Relaxed structures from a DFT study of these cases:
- a single Au adatom on bare monoclinic HfO2(-111)
- a 2-atom Au cluster on bare monoclinic HfO2(-111)
- a 3-atom Au cluster on bare monoclinic HfO2(-111)
- a 4-atom Au cluster on bare monoclinic HfO2(-111)
- a 5-atom Au cluster on bare monoclinic HfO2(-111)
- a 6-atom Au cluster on bare monoclinic HfO2(-111)

They can include metastable forms and reference structures, such as a clean host or a free molecule. Learned potentials proposed many of the starting structures, and made any amorphous part.

A slab (Au2Hf36O72), relaxed in r2SCAN+rVV10 with the first 36 atoms held:
110
Lattice="11.8704 0 0 -4.9449 11.0328 0 0 0 27.3" pbc="T T F"
O 7.924 3.174 2
O 2.319 6.852 2
O -3.286 10.529 2
O 10.59 0.416 2.448
O 4.985 4.093 2.448
O -0.62 7.771 2.448
O 4.385 0.5 2.553
O -1.22 4.177 2.553
O 5.045 7.855 2.553
O 8.164 0.628 2.949
Hf 9.442 2.306 2.904
O 2.559 4.306 2.949
Hf 3.837 5.984 2.904
O -3.046 7.983 2.949
Hf -1.768 9.662 2.904
O 1.771 1.988 3.136
O 8.036 5.665 3.136
O 2.431 9.343 3.136
Hf 3.79 2.556 3.16
Hf -1.815 6.234 3.16
Hf 4.451 9.911 3.16
Hf 6.25 0.095 3.445
Hf 0.579 0.316 3.425
Hf 0.645 3.772 3.445
Hf 6.844 3.994 3.425
Hf 6.91 7.45 3.445
Hf 1.239 7.671 3.425
O 5.826 2.098 3.943
O 0.221 5.776 3.943
O 6.486 9.454 3.943
O -0.571 2.208 4.154
O 5.695 5.886 4.154
O 0.09 9.564 4.154
O 8.513 3.06 4.492
O 2.908 6.738 4.492
O -2.697 10.416 4.492
O 3.734 2.896 5.132
O -1.874 6.566 5.122
O 4.396 10.242 5.135
O 6.639 0.177 5.5
O 1.031 3.845 5.501
O 7.29 7.54 5.493
O 0.232 0.266 5.73
O 6.493 3.938 5.734
O 0.886 7.623 5.73
Hf 5.484 2.025 6.03
Hf -0.107 5.702 6.038
Hf 6.14 9.376 6.035
O 4.214 0.431 6.189
O -1.378 4.101 6.236
O 4.873 7.786 6.214
Hf -0.291 2.234 6.28
Hf 5.983 5.92 6.278
Hf 0.374 9.595 6.276
Hf 8.538 3.535 6.493
Hf 2.926 7.202 6.512
Hf -2.668 10.893 6.486
O 9.633 1.666 6.551
O 4.052 5.349 6.578
O -1.572 9.041 6.576
Hf 8.373 0.073 6.746
Hf -2.845 7.439 6.726
Hf 2.766 3.778 6.75
O 8.031 5.512 7.037
O 1.763 1.838 7.062
O 2.424 9.185 7.053
O 7.223 1.916 7.284
O 1.631 5.604 7.263
O -3.991 9.284 7.28
O 4.514 2.876 7.637
O -1.12 6.601 7.587
O 5.193 10.259 7.652
O -0.294 2.58 8.324
O 6.034 6.427 8.279
O 0.41 10.1 8.283
O 8.852 3.554 8.614
O -2.4 10.944 8.618
O 3.21 7.235 8.656
O 2.41 3.67 8.829
O -3.175 7.36 8.828
O 3.097 11.024 8.84
Hf 1.46 1.745 9.293
Hf 7.612 1.988 9.336
Hf 7.668 5.468 9.349
Hf 2.074 9.116 9.338
Hf -3.603 9.365 9.333
Hf 2.007 5.679 9.421
O -0.002 5.108 9.507
O 0.822 7.472 9.515
Hf 4.485 3.216 9.601
O 6.511 3.778 9.606
Hf -1.158 6.889 9.557
Hf 5.135 10.575 9.627
O 0.239 0.132 9.729
Hf -1.241 3.486 9.828
O 6.358 8.834 9.82
O 5.72 1.459 9.872
Hf 5.073 7.134 9.876
Hf -0.515 10.81 9.885
O 4.025 5.214 10.068
O 9.481 1.604 10.243
O -1.741 8.974 10.207
O 3.272 1.669 10.324
O -2.337 5.345 10.332
O 3.935 9.041 10.335
O 0.385 2.676 10.844
O 6.612 6.285 10.778
O 0.989 9.911 10.782
Au 1.335 4.271 11.806
Au 2.199 6.606 12.213

A slab (Au2Hf36O72), relaxed in r2SCAN+rVV10 with the first 36 atoms held:
110
Lattice="11.8704 0 0 -4.9449 11.0328 0 0 0 27.3" pbc="T T F"
O 7.924 3.174 2
O 2.319 6.852 2
O -3.286 10.529 2
O 10.59 0.416 2.448
O 4.985 4.093 2.448
O -0.62 7.771 2.448
O 4.385 0.5 2.553
O -1.22 4.177 2.553
O 5.045 7.855 2.553
O 8.164 0.628 2.949
Hf 9.442 2.306 2.904
O 2.559 4.306 2.949
Hf 3.837 5.984 2.904
O -3.046 7.983 2.949
Hf -1.768 9.662 2.904
O 1.771 1.988 3.136
O 8.036 5.665 3.136
O 2.431 9.343 3.136
Hf 3.79 2.556 3.16
Hf -1.815 6.234 3.16
Hf 4.451 9.911 3.16
Hf 6.25 0.095 3.445
Hf 0.579 0.316 3.425
Hf 0.645 3.772 3.445
Hf 6.844 3.994 3.425
Hf 6.91 7.45 3.445
Hf 1.239 7.671 3.425
O 5.826 2.098 3.943
O 0.221 5.776 3.943
O 6.486 9.454 3.943
O -0.571 2.208 4.154
O 5.695 5.886 4.154
O 0.09 9.564 4.154
O 8.513 3.06 4.492
O 2.908 6.738 4.492
O -2.697 10.416 4.492
O 3.731 2.889 5.121
O -1.87 6.565 5.134
O 4.395 10.251 5.131
O 6.636 0.167 5.501
O 1.025 3.862 5.492
O 7.299 7.532 5.499
O 0.226 0.26 5.735
O 6.49 3.945 5.731
O 0.891 7.621 5.731
Hf 5.498 2.025 6.039
Hf -0.125 5.699 6.034
Hf 6.144 9.381 6.03
O 4.228 0.424 6.237
O -1.392 4.108 6.214
O 4.875 7.786 6.19
Hf -0.281 2.243 6.278
Hf 5.98 5.917 6.277
Hf 0.37 9.59 6.281
Hf 8.531 3.523 6.511
Hf 2.937 7.214 6.485
Hf -2.672 10.889 6.493
O 9.657 1.671 6.578
O 4.032 5.364 6.575
O -1.578 9.021 6.551
Hf 8.371 0.1 6.75
Hf 2.76 3.761 6.726
Hf -2.837 7.428 6.746
O 1.767 1.834 7.036
O 8.03 5.507 7.052
O 2.424 9.193 7.061
O 7.237 1.925 7.262
O 1.614 5.606 7.279
O -3.988 9.271 7.284
O 4.487 2.924 7.588
O 5.173 10.231 7.637
O -1.073 6.58 7.652
O -0.232 2.748 8.279
O 6.016 6.419 8.284
O 0.365 9.932 8.324
O 3.205 7.268 8.618
O -2.359 10.91 8.614
O 8.816 3.559 8.656
O 2.429 3.682 8.827
O -3.169 7.347 8.839
O 3.069 11.025 8.828
Hf 1.402 1.79 9.35
Hf 7.679 5.437 9.339
Hf 2.001 5.688 9.333
Hf 2.121 9.098 9.292
Hf -3.597 9.344 9.335
Hf 7.614 2.001 9.421
O 5.603 1.429 9.506
O 6.428 3.792 9.518
O 0.245 0.099 9.604
Hf 4.448 3.21 9.558
Hf -1.132 6.896 9.626
Hf 5.144 10.569 9.6
O 0.899 7.485 9.729
O 0.092 5.155 9.818
Hf -0.581 10.839 9.829
Hf -1.191 3.458 9.876
Hf 5.09 7.131 9.886
O 6.38 8.812 9.871
O 9.63 1.535 10.065
O 3.863 5.298 10.207
O -1.729 8.961 10.243
O 3.269 1.668 10.334
O -2.331 5.366 10.337
O 3.932 9.024 10.325
O 0.346 2.607 10.779
O 6.595 6.235 10.783
O 1.046 10.031 10.845
Au 6.945 0.597 11.801
Au 7.828 2.923 12.219

A slab (Au2Hf36O72), relaxed in r2SCAN+rVV10 with the first 36 atoms held:
110
Lattice="11.8704 0 0 -4.9449 11.0328 0 0 0 27.3" pbc="T T F"
O 7.924 3.174 2
O 2.319 6.852 2
O -3.286 10.529 2
O 10.59 0.416 2.448
O 4.985 4.093 2.448
O -0.62 7.771 2.448
O 4.385 0.5 2.553
O -1.22 4.177 2.553
O 5.045 7.855 2.553
O 8.164 0.628 2.949
Hf 9.442 2.306 2.904
O 2.559 4.306 2.949
Hf 3.837 5.984 2.904
O -3.046 7.983 2.949
Hf -1.768 9.662 2.904
O 1.771 1.988 3.136
O 8.036 5.665 3.136
O 2.431 9.343 3.136
Hf 3.79 2.556 3.16
Hf -1.815 6.234 3.16
Hf 4.451 9.911 3.16
Hf 6.25 0.095 3.445
Hf 0.579 0.316 3.425
Hf 0.645 3.772 3.445
Hf 6.844 3.994 3.425
Hf 6.91 7.45 3.445
Hf 1.239 7.671 3.425
O 5.826 2.098 3.943
O 0.221 5.776 3.943
O 6.486 9.454 3.943
O -0.571 2.208 4.154
O 5.695 5.886 4.154
O 0.09 9.564 4.154
O 8.513 3.06 4.492
O 2.908 6.738 4.492
O -2.697 10.416 4.492
O 3.738 2.904 5.13
O -1.863 6.592 5.122
O 4.398 10.253 5.129
O 6.642 0.177 5.498
O 1.036 3.857 5.496
O 7.293 7.541 5.496
O 0.229 0.27 5.729
O 6.489 3.947 5.734
O 0.89 7.623 5.738
Hf 5.488 2.027 6.026
Hf -0.114 5.701 6.035
Hf 6.146 9.381 6.03
O 4.214 0.43 6.17
O -1.392 4.107 6.157
O 4.87 7.788 6.196
Hf -0.286 2.248 6.271
Hf 5.978 5.928 6.288
Hf 0.374 9.597 6.282
Hf 8.541 3.554 6.495
Hf 2.931 7.201 6.506
Hf -2.668 10.905 6.493
O 9.648 1.678 6.583
O 4.044 5.351 6.59
O -1.553 9.028 6.611
Hf 8.378 0.093 6.732
Hf 2.762 3.766 6.749
Hf -2.841 7.433 6.73
O 1.762 1.844 7.049
O 8.019 5.526 7.038
O 2.436 9.186 7.06
O 7.225 1.931 7.269
O 1.622 5.599 7.273
O -3.984 9.289 7.27
O 4.509 2.865 7.635
O -1.149 6.501 7.62
O 5.185 10.253 7.632
O -0.245 2.78 8.271
O 6.018 6.438 8.297
O 0.451 10.177 8.278
O 8.848 3.58 8.604
O -2.354 10.934 8.608
O 3.253 7.249 8.662
O 8.04 0.021 8.818
O 2.428 3.709 8.841
O -3.17 7.38 8.828
Hf 1.413 1.824 9.343
Hf 7.631 2.016 9.32
Hf 7.675 5.48 9.349
O 0.812 7.531 9.265
Hf 2.114 9.127 9.28
Hf -3.59 9.376 9.318
Hf 2.009 5.704 9.381
O 0.242 0.144 9.593
Hf 4.503 3.196 9.598
O 6.511 3.788 9.606
Hf -1.143 6.932 9.578
Hf 5.149 10.628 9.593
Hf -0.557 10.856 9.838
O 5.735 1.457 9.88
Hf -1.185 3.517 9.863
O 0.101 5.215 9.862
Hf 5.099 7.196 9.914
O 6.386 8.861 9.859
O 9.496 1.627 10.211
O 4.022 5.165 10.155
O -1.718 8.985 10.21
O 3.278 1.672 10.312
O -2.333 5.373 10.309
O 3.97 9.112 10.269
O 0.336 2.639 10.764
O 6.622 6.3 10.79
O 0.954 9.938 10.821
Au 2.961 6.245 11.986
Au 1.571 8.307 12.022

A slab (Au2Hf36O72), relaxed in r2SCAN+rVV10 with the first 36 atoms held:
110
Lattice="11.8704 0 0 -4.9449 11.0328 0 0 0 27.3" pbc="T T F"
O 7.924 3.174 2
O 2.319 6.852 2
O -3.286 10.529 2
O 10.59 0.416 2.448
O 4.985 4.093 2.448
O -0.62 7.771 2.448
O 4.385 0.5 2.553
O -1.22 4.177 2.553
O 5.045 7.855 2.553
O 8.164 0.628 2.949
Hf 9.442 2.306 2.904
O 2.559 4.306 2.949
Hf 3.837 5.984 2.904
O -3.046 7.983 2.949
Hf -1.768 9.662 2.904
O 1.771 1.988 3.136
O 8.036 5.665 3.136
O 2.431 9.343 3.136
Hf 3.79 2.556 3.16
Hf -1.815 6.234 3.16
Hf 4.451 9.911 3.16
Hf 6.25 0.095 3.445
Hf 0.579 0.316 3.425
Hf 0.645 3.772 3.445
Hf 6.844 3.994 3.425
Hf 6.91 7.45 3.445
Hf 1.239 7.671 3.425
O 5.826 2.098 3.943
O 0.221 5.776 3.943
O 6.486 9.454 3.943
O -0.571 2.208 4.154
O 5.695 5.886 4.154
O 0.09 9.564 4.154
O 8.513 3.06 4.492
O 2.908 6.738 4.492
O -2.697 10.416 4.492
O 3.735 2.885 5.131
O -1.869 6.568 5.13
O 4.398 10.245 5.13
O 6.633 0.179 5.5
O 1.03 3.858 5.497
O 7.295 7.536 5.498
O 0.226 0.261 5.734
O 6.49 3.939 5.732
O 0.887 7.62 5.736
Hf 5.486 2.026 6.034
Hf -0.121 5.703 6.033
Hf 6.146 9.379 6.034
O 4.219 0.428 6.223
O -1.389 4.107 6.202
O 4.878 7.783 6.205
Hf -0.286 2.239 6.275
Hf 5.979 5.915 6.276
Hf 0.37 9.597 6.292
Hf 8.539 3.537 6.499
Hf 2.934 7.21 6.491
Hf -2.673 10.889 6.5
O 9.641 1.671 6.572
O 4.031 5.35 6.569
O -1.575 9.026 6.57
Hf 8.375 0.08 6.739
Hf 2.765 3.753 6.743
Hf -2.84 7.429 6.743
O 1.76 1.835 7.044
O 8.024 5.513 7.039
O 2.428 9.19 7.042
O 7.222 1.919 7.275
O 1.615 5.6 7.276
O -3.988 9.275 7.281
O 4.519 2.903 7.639
O -1.09 6.57 7.642
O 5.176 10.243 7.642
O -0.271 2.709 8.283
O 5.993 6.369 8.289
O 0.396 10.022 8.313
O 8.812 3.564 8.622
O 3.203 7.256 8.62
O -2.382 10.919 8.632
O 2.42 3.683 8.826
O -3.192 7.344 8.828
O 3.086 11.025 8.825
Hf 7.6 1.996 9.331
Hf 1.993 5.679 9.332
Hf 2.091 9.105 9.306
Hf -3.607 9.349 9.334
Hf 1.391 1.787 9.351
Hf 7.668 5.452 9.354
O 0.216 0.105 9.631
Hf 4.458 3.222 9.613
Hf -1.148 6.895 9.616
Hf 5.121 10.573 9.615
O 6.482 3.774 9.666
O 0.88 7.461 9.666
O 5.677 1.449 9.78
O 0.081 5.141 9.812
O 6.351 8.819 9.82
Hf -1.202 3.469 9.873
Hf 5.075 7.14 9.879
Hf -0.583 10.851 9.886
O 9.467 1.594 10.219
O 3.863 5.283 10.216
O -1.729 8.931 10.191
O 3.259 1.697 10.294
O -2.341 5.356 10.324
O 3.931 9.029 10.318
O 0.315 2.604 10.775
O 6.592 6.279 10.779
O 1.066 9.954 10.793
Au 0.056 10.483 12.543
Au 3.545 0.226 14.377

A slab (Au2Hf36O72), relaxed in PBEsol with the first 36 atoms held:
110
Lattice="11.8704 0 0 -4.9449 11.0328 0 0 0 27.3" pbc="T T F"
O 7.924 3.174 2
O 2.319 6.852 2
O -3.286 10.529 2
O 10.59 0.416 2.448
O 4.985 4.093 2.448
O -0.62 7.771 2.448
O 4.385 0.5 2.553
O -1.22 4.177 2.553
O 5.045 7.855 2.553
O 8.164 0.628 2.949
Hf 9.442 2.306 2.904
O 2.559 4.306 2.949
Hf 3.837 5.984 2.904
O -3.046 7.983 2.949
Hf -1.768 9.662 2.904
O 1.771 1.988 3.136
O 8.036 5.665 3.136
O 2.431 9.343 3.136
Hf 3.79 2.556 3.16
Hf -1.815 6.234 3.16
Hf 4.451 9.911 3.16
Hf 6.25 0.095 3.445
Hf 0.579 0.316 3.425
Hf 0.645 3.772 3.445
Hf 6.844 3.994 3.425
Hf 6.91 7.45 3.445
Hf 1.239 7.671 3.425
O 5.826 2.098 3.943
O 0.221 5.776 3.943
O 6.486 9.454 3.943
O -0.571 2.208 4.154
O 5.695 5.886 4.154
O 0.09 9.564 4.154
O 8.513 3.06 4.492
O 2.908 6.738 4.492
O -2.697 10.416 4.492
O 3.733 2.893 5.13
O -1.875 6.564 5.121
O 4.394 10.24 5.134
O 6.637 0.177 5.499
O 1.029 3.845 5.499
O 7.288 7.541 5.491
O 0.233 0.265 5.726
O 6.494 3.937 5.73
O 0.887 7.621 5.726
Hf 5.48 2.021 6.023
Hf -0.109 5.697 6.033
Hf 6.136 9.37 6.028
O 4.211 0.428 6.188
O -1.382 4.099 6.23
O 4.869 7.783 6.21
Hf -0.288 2.236 6.278
Hf 5.985 5.922 6.274
Hf 0.377 9.596 6.273
Hf 8.533 3.531 6.492
Hf 2.919 7.197 6.513
Hf -2.673 10.889 6.484
O 9.635 1.666 6.554
O 4.053 5.349 6.578
O -1.572 9.041 6.574
Hf 8.373 0.075 6.749
Hf -2.844 7.441 6.728
Hf 2.767 3.783 6.752
O 8.027 5.511 7.037
O 1.759 1.837 7.062
O 2.42 9.183 7.054
O 7.223 1.913 7.28
O 1.63 5.6 7.262
O -3.991 9.281 7.276
O 4.512 2.876 7.63
O -1.119 6.599 7.583
O 5.19 10.254 7.646
O -0.291 2.594 8.319
O 6.034 6.435 8.274
O 0.412 10.102 8.279
O 8.848 3.554 8.614
O -2.404 10.945 8.615
O 3.205 7.231 8.656
O 2.41 3.669 8.826
O -3.176 7.359 8.824
O 3.095 11.022 8.837
Hf 1.462 1.74 9.282
Hf 7.614 1.987 9.331
Hf 7.665 5.464 9.341
Hf 2.072 9.109 9.335
Hf -3.603 9.367 9.328
Hf 2.01 5.676 9.431
O -0.003 5.109 9.518
O 0.821 7.467 9.526
Hf 4.483 3.211 9.592
O 6.508 3.775 9.596
Hf -1.161 6.886 9.551
Hf 5.132 10.572 9.617
O 0.234 0.132 9.713
Hf -1.243 3.485 9.825
O 6.361 8.837 9.835
O 5.722 1.46 9.88
Hf 5.075 7.134 9.871
Hf -0.513 10.807 9.879
O 4.027 5.21 10.063
O 9.48 1.602 10.234
O -1.742 8.973 10.199
O 3.274 1.665 10.31
O -2.339 5.344 10.32
O 3.936 9.039 10.323
O 0.376 2.655 10.843
O 6.607 6.277 10.771
O 0.988 9.911 10.776
Au 1.321 4.234 11.788
Au 2.207 6.549 12.221

A slab (Au2Hf36O72), relaxed in rev-vdW-DF2 with the first 36 atoms held:
110
Lattice="11.8704 0 0 -4.9449 11.0328 0 0 0 27.3" pbc="T T F"
O 7.924 3.174 2
O 2.319 6.852 2
O -3.286 10.529 2
O 10.59 0.416 2.448
O 4.985 4.093 2.448
O -0.62 7.771 2.448
O 4.385 0.5 2.553
O -1.22 4.177 2.553
O 5.045 7.855 2.553
O 8.164 0.628 2.949
Hf 9.442 2.306 2.904
O 2.559 4.306 2.949
Hf 3.837 5.984 2.904
O -3.046 7.983 2.949
Hf -1.768 9.662 2.904
O 1.771 1.988 3.136
O 8.036 5.665 3.136
O 2.431 9.343 3.136
Hf 3.79 2.556 3.16
Hf -1.815 6.234 3.16
Hf 4.451 9.911 3.16
Hf 6.25 0.095 3.445
Hf 0.579 0.316 3.425
Hf 0.645 3.772 3.445
Hf 6.844 3.994 3.425
Hf 6.91 7.45 3.445
Hf 1.239 7.671 3.425
O 5.826 2.098 3.943
O 0.221 5.776 3.943
O 6.486 9.454 3.943
O -0.571 2.208 4.154
O 5.695 5.886 4.154
O 0.09 9.564 4.154
O 8.513 3.06 4.492
O 2.908 6.738 4.492
O -2.697 10.416 4.492
O 3.729 2.895 5.146
O -1.879 6.565 5.135
O 4.39 10.24 5.149
O 6.642 0.179 5.513
O 1.033 3.847 5.513
O 7.292 7.542 5.505
O 0.229 0.263 5.747
O 0.884 7.619 5.748
O 6.49 3.935 5.751
Hf 5.481 2.024 6.045
Hf -0.11 5.7 6.054
Hf 6.137 9.374 6.05
O 4.209 0.427 6.208
O 4.867 7.782 6.235
Hf -0.289 2.236 6.303
O -1.384 4.098 6.254
Hf 5.985 5.922 6.301
Hf 0.377 9.597 6.299
Hf 8.53 3.526 6.514
Hf 2.917 7.192 6.535
Hf -2.677 10.884 6.506
O 9.632 1.661 6.571
O 4.051 5.343 6.6
O -1.573 9.036 6.595
Hf 8.371 0.066 6.777
Hf 2.764 3.772 6.782
Hf -2.847 7.432 6.756
O 1.758 1.834 7.091
O 8.027 5.508 7.066
O 2.419 9.18 7.084
O 7.215 1.907 7.321
O 1.622 5.595 7.302
O -3.998 9.275 7.315
O -1.117 6.59 7.625
O 4.514 2.865 7.674
O 5.195 10.249 7.69
O 6.023 6.418 8.322
O 0.4 10.091 8.326
O -0.304 2.573 8.364
O 8.852 3.55 8.65
O 3.208 7.229 8.694
O -2.401 10.94 8.652
O 2.406 3.661 8.874
O -3.178 7.35 8.87
O 3.094 11.014 8.882
Hf 1.456 1.736 9.341
Hf 7.609 1.981 9.385
Hf 7.662 5.46 9.401
Hf 2.069 9.108 9.39
Hf -3.607 9.359 9.381
Hf 2.004 5.671 9.48
O -0.006 5.097 9.565
Hf -1.165 6.877 9.608
O 0.815 7.464 9.577
Hf 4.477 3.203 9.651
O 6.503 3.77 9.655
Hf 5.128 10.564 9.678
O 0.233 0.124 9.785
O 5.717 1.448 9.935
Hf -1.25 3.472 9.889
Hf 5.065 7.124 9.937
O 6.355 8.823 9.879
Hf -0.523 10.797 9.945
O 4.017 5.203 10.139
O 9.47 1.597 10.311
O -1.752 8.966 10.276
O 3.264 1.655 10.39
O -2.344 5.333 10.401
O 3.928 9.032 10.402
O 6.61 6.274 10.844
O 0.989 9.902 10.847
O 0.381 2.658 10.909
Au 1.329 4.257 11.892
Au 2.216 6.608 12.303

A slab (Au2Hf36O72), relaxed in PBEsol with the first 36 atoms held:
110
Lattice="11.8704 0 0 -4.9449 11.0328 0 0 0 27.3" pbc="T T F"
O 7.924 3.174 2
O 2.319 6.852 2
O -3.286 10.529 2
O 10.59 0.416 2.448
O 4.985 4.093 2.448
O -0.62 7.771 2.448
O 4.385 0.5 2.553
O -1.22 4.177 2.553
O 5.045 7.855 2.553
O 8.164 0.628 2.949
Hf 9.442 2.306 2.904
O 2.559 4.306 2.949
Hf 3.837 5.984 2.904
O -3.046 7.983 2.949
Hf -1.768 9.662 2.904
O 1.771 1.988 3.136
O 8.036 5.665 3.136
O 2.431 9.343 3.136
Hf 3.79 2.556 3.16
Hf -1.815 6.234 3.16
Hf 4.451 9.911 3.16
Hf 6.25 0.095 3.445
Hf 0.579 0.316 3.425
Hf 0.645 3.772 3.445
Hf 6.844 3.994 3.425
Hf 6.91 7.45 3.445
Hf 1.239 7.671 3.425
O 5.826 2.098 3.943
O 0.221 5.776 3.943
O 6.486 9.454 3.943
O -0.571 2.208 4.154
O 5.695 5.886 4.154
O 0.09 9.564 4.154
O 8.513 3.06 4.492
O 2.908 6.738 4.492
O -2.697 10.416 4.492
O 3.733 2.884 5.13
O -1.87 6.567 5.13
O 4.397 10.244 5.13
O 6.632 0.18 5.499
O 1.029 3.859 5.495
O 7.294 7.537 5.497
O 0.227 0.259 5.73
O 6.491 3.938 5.728
O 0.888 7.619 5.732
Hf 5.483 2.02 6.027
Hf -0.124 5.698 6.026
Hf 6.143 9.374 6.027
O 4.214 0.426 6.216
O -1.394 4.105 6.194
O 4.873 7.781 6.197
Hf -0.283 2.241 6.271
Hf 5.981 5.917 6.272
Hf 0.372 9.599 6.291
Hf 8.534 3.536 6.498
Hf 2.929 7.208 6.49
Hf -2.678 10.887 6.5
O 9.645 1.671 6.575
O 4.034 5.351 6.572
O -1.572 9.027 6.573
Hf 8.375 0.083 6.741
Hf 2.766 3.757 6.745
Hf -2.839 7.432 6.745
O 1.755 1.834 7.042
O 8.02 5.513 7.037
O 2.423 9.19 7.039
O 7.223 1.917 7.272
O 1.615 5.597 7.273
O -3.988 9.273 7.278
O 4.516 2.898 7.633
O -1.092 6.565 7.636
O 5.173 10.238 7.636
O -0.265 2.73 8.275
O 5.999 6.39 8.281
O 0.4 10.038 8.311
O 8.811 3.565 8.619
O 3.201 7.258 8.618
O -2.382 10.921 8.632
O 2.42 3.682 8.823
O -3.193 7.344 8.824
O 3.085 11.025 8.822
Hf 1.39 1.785 9.341
Hf 7.603 1.997 9.325
Hf 7.668 5.449 9.344
Hf 1.996 5.681 9.327
Hf 2.091 9.101 9.297
Hf -3.604 9.35 9.328
O 0.212 0.105 9.613
Hf 4.457 3.221 9.603
O 6.479 3.774 9.648
Hf -1.149 6.894 9.607
Hf 5.12 10.572 9.606
O 0.876 7.461 9.651
O 5.681 1.453 9.796
O 0.086 5.145 9.83
O 6.356 8.825 9.839
Hf -1.199 3.471 9.866
Hf 5.079 7.141 9.873
Hf -0.582 10.853 9.888
O 9.469 1.592 10.206
O 3.865 5.282 10.203
O -1.73 8.929 10.181
O 3.259 1.697 10.285
O -2.341 5.356 10.31
O 3.932 9.03 10.304
O 0.311 2.593 10.766
O 6.589 6.269 10.77
O 1.066 9.945 10.788
Au 0.088 10.438 12.538
Au 3.699 0.093 14.493

A slab (Au2Hf36O72), relaxed in rev-vdW-DF2 with the first 36 atoms held:
110
Lattice="11.8704 0 0 -4.9449 11.0328 0 0 0 27.3" pbc="T T F"
O 7.924 3.174 2
O 2.319 6.852 2
O -3.286 10.529 2
O 10.59 0.416 2.448
O 4.985 4.093 2.448
O -0.62 7.771 2.448
O 4.385 0.5 2.553
O -1.22 4.177 2.553
O 5.045 7.855 2.553
O 8.164 0.628 2.949
Hf 9.442 2.306 2.904
O 2.559 4.306 2.949
Hf 3.837 5.984 2.904
O -3.046 7.983 2.949
Hf -1.768 9.662 2.904
O 1.771 1.988 3.136
O 8.036 5.665 3.136
O 2.431 9.343 3.136
Hf 3.79 2.556 3.16
Hf -1.815 6.234 3.16
Hf 4.451 9.911 3.16
Hf 6.25 0.095 3.445
Hf 0.579 0.316 3.425
Hf 0.645 3.772 3.445
Hf 6.844 3.994 3.425
Hf 6.91 7.45 3.445
Hf 1.239 7.671 3.425
O 5.826 2.098 3.943
O 0.221 5.776 3.943
O 6.486 9.454 3.943
O -0.571 2.208 4.154
O 5.695 5.886 4.154
O 0.09 9.564 4.154
O 8.513 3.06 4.492
O 2.908 6.738 4.492
O -2.697 10.416 4.492
O 3.729 2.885 5.145
O -1.874 6.568 5.145
O 4.392 10.244 5.145
O 6.636 0.181 5.513
O 1.033 3.86 5.51
O 7.299 7.539 5.511
O 6.487 3.936 5.749
O 0.223 0.257 5.751
O 0.884 7.617 5.753
Hf 5.483 2.023 6.049
Hf -0.124 5.701 6.048
Hf 6.143 9.377 6.049
O 4.213 0.425 6.241
O -1.395 4.104 6.22
O 4.872 7.78 6.223
Hf -0.284 2.242 6.297
Hf 5.98 5.918 6.298
Hf 0.372 9.599 6.315
Hf 8.53 3.53 6.52
Hf 2.925 7.202 6.512
Hf -2.681 10.882 6.521
O 9.641 1.666 6.593
O 4.031 5.346 6.59
O -1.575 9.021 6.591
Hf 8.373 0.073 6.77
Hf 2.763 3.747 6.773
Hf -2.841 7.422 6.774
O 1.755 1.831 7.071
O 8.019 5.509 7.067
O 2.423 9.187 7.07
O 7.214 1.911 7.312
O 1.607 5.591 7.313
O -3.996 9.267 7.318
O 4.52 2.891 7.677
O -1.088 6.558 7.68
O 5.177 10.23 7.68
O -0.278 2.707 8.324
O 5.985 6.368 8.33
O 0.388 10.019 8.354
O 8.812 3.56 8.656
O 3.203 7.253 8.654
O -2.381 10.916 8.667
O 2.418 3.673 8.869
O -3.195 7.335 8.871
O 3.083 11.017 8.868
Hf 1.386 1.78 9.4
Hf 7.598 1.99 9.379
Hf 7.663 5.445 9.405
Hf 1.99 5.674 9.38
Hf 2.085 9.098 9.356
Hf -3.609 9.343 9.382
O 0.209 0.099 9.684
Hf 4.451 3.212 9.664
O 6.475 3.768 9.721
Hf -1.155 6.885 9.667
O 0.872 7.455 9.723
Hf 5.114 10.563 9.667
O 5.674 1.439 9.839
Hf -1.21 3.458 9.933
O 0.079 5.131 9.873
Hf 5.067 7.129 9.939
O 6.349 8.81 9.883
Hf -0.591 10.84 9.949
O 9.457 1.586 10.286
O 3.853 5.276 10.283
O -1.739 8.924 10.257
O 3.25 1.687 10.364
O -2.349 5.346 10.392
O 3.923 9.019 10.385
O 0.315 2.592 10.839
O 6.591 6.267 10.843
O 1.067 9.945 10.855
Au 0.063 10.467 12.631
Au 3.57 0.196 14.517
